Relaxed surfaces of ThC (Fm-3m)

Miller indices refer to the conventional cell with roughly a = 5.3 Å. A slab's termination, or an adsorbate's site, needn't be the most stable one. Unless it was free, the lattice is the bulk crystal's, which may come from another functional.

A (100) slab (6 C and 6 Th atoms), relaxed in r2SCAN:
12
Lattice="3.7927 0 0 0 3.7927 0 0 0 29.0291" pbc="T T F"
Th 1.896 1.896 7.858
C 0 0 7.998
C 1.896 1.896 10.339
Th 0 0 10.45
Th 1.896 1.896 13.192
C 0 0 13.257
Th 0 0 15.837
C 1.896 1.896 15.772
Th 1.896 1.896 18.579
C 0 0 18.69
C 1.896 1.896 21.031
Th 0 0 21.171
